Relaxed surfaces of TaHfC2 (R-3m)

Miller indices refer to the conventional cell with roughly a = 3.2 Å, c = 31.6 Å. A slab's termination, or an adsorbate's site, needn't be the most stable one. Unless it was free, the lattice is the bulk crystal's, which may come from another functional.

A (01-18) slab with OH added as an adsorbate (C32HHf16OTa16), relaxed in r2SCAN with the first 32 atoms held:
66
Lattice="6.4299 0 0 0 12.8598 0 0 0 21.93" pbc="T T F"
C 0 9.66 6.221
C 3.215 9.66 6.221
C 0 0.111 6.324
C 3.215 0.111 6.324
C 0 3.204 6.337
C 3.215 3.204 6.337
C 0 6.31 6.258
C 3.215 6.31 6.258
Hf 1.607 8.011 6.312
Hf 4.822 8.011 6.312
Hf 1.607 11.301 6.346
Hf 4.822 11.301 6.346
Ta 1.607 1.648 6.519
Ta 4.822 1.648 6.519
Ta 1.607 4.774 6.474
Ta 4.822 4.774 6.474
C 1.607 4.76 8.544
C 4.822 4.76 8.544
C 1.607 8.034 8.517
C 4.822 8.034 8.517
C 1.607 11.328 8.536
C 4.822 11.328 8.536
Ta 0 0.02 8.645
Ta 3.215 0.02 8.645
C 1.607 1.616 8.565
C 4.822 1.616 8.565
Hf 0 6.423 8.607
Hf 3.215 6.423 8.607
Hf 0 9.67 8.57
Hf 3.215 9.67 8.57
Ta 0 3.184 8.661
Ta 3.215 3.184 8.661
Ta 1.579 1.558 10.804
Ta 4.849 1.56 10.808
Hf 1.607 8.047 10.819
Hf 4.823 8.048 10.819
Ta 1.577 11.315 10.782
Ta 4.857 11.317 10.786
C 0 3.141 10.894
C 3.215 3.14 10.885
Hf 1.606 4.794 10.857
Hf 4.824 4.794 10.858
C 0 6.436 10.911
C 3.215 6.434 10.906
C 0 9.706 10.883
C 3.216 9.707 10.883
C 0 12.85 10.894
C 3.216 12.852 10.87
Ta 3.215 9.692 12.937
Ta 3.211 12.82 12.921
Ta 0.002 9.685 12.954
C 1.615 1.506 13.094
C 4.809 1.512 13.087
Hf 3.214 3.171 13.069
Hf 6.429 3.18 13.089
Hf 0 6.458 13.111
Hf 3.215 6.457 13.113
C 1.622 11.257 13.072
C 4.809 11.26 13.089
C 1.608 4.808 13.205
C 4.822 4.808 13.204
C 1.607 8.161 13.166
C 4.824 8.16 13.167
Ta 0.002 12.821 13.243
O 0.017 12.804 15.183
H 5.702 12.512 15.71

A (01-18) slab with OH added as an adsorbate (C32HHf16OTa16), relaxed in r2SCAN with the first 32 atoms held:
66
Lattice="6.4299 0 0 0 12.8598 0 0 0 21.93" pbc="T T F"
C 0 9.66 6.221
C 3.215 9.66 6.221
C 0 0.111 6.324
C 3.215 0.111 6.324
C 0 3.204 6.337
C 3.215 3.204 6.337
C 0 6.31 6.258
C 3.215 6.31 6.258
Hf 1.607 8.011 6.312
Hf 4.822 8.011 6.312
Hf 1.607 11.301 6.346
Hf 4.822 11.301 6.346
Ta 1.607 1.648 6.519
Ta 4.822 1.648 6.519
Ta 1.607 4.774 6.474
Ta 4.822 4.774 6.474
C 1.607 4.76 8.544
C 4.822 4.76 8.544
C 1.607 8.034 8.517
C 4.822 8.034 8.517
C 1.607 11.328 8.536
C 4.822 11.328 8.536
Ta 0 0.02 8.645
Ta 3.215 0.02 8.645
C 1.607 1.616 8.565
C 4.822 1.616 8.565
Hf 0 6.423 8.607
Hf 3.215 6.423 8.607
Hf 0 9.67 8.57
Hf 3.215 9.67 8.57
Ta 0 3.184 8.661
Ta 3.215 3.184 8.661
Ta 1.584 1.602 10.807
Ta 4.846 1.603 10.807
Hf 1.608 8.042 10.825
Hf 4.821 8.043 10.824
Ta 1.609 11.288 10.769
Ta 4.821 11.288 10.769
C 0 3.129 10.883
C 3.215 3.144 10.899
Hf 1.591 4.778 10.889
Hf 4.837 4.779 10.889
C 0 6.43 10.914
C 3.214 6.434 10.906
C 0 9.706 10.886
C 3.215 9.707 10.882
C 3.215 12.848 10.86
C 0 12.852 10.862
Ta 0 12.826 12.917
Ta 3.215 12.825 12.908
Ta 0 9.699 12.953
Ta 3.214 9.693 12.956
C 1.616 1.491 13.084
C 4.816 1.493 13.087
Hf 3.215 3.171 13.089
Hf 3.215 6.452 13.115
Hf 6.428 6.47 13.119
C 1.607 11.271 13.09
C 4.822 11.27 13.09
C 1.617 4.828 13.212
C 4.809 4.832 13.205
C 1.607 8.167 13.17
C 4.823 8.167 13.17
Hf 0 3.179 13.467
O 6.426 3.045 15.42
H 0.192 3.615 16.16
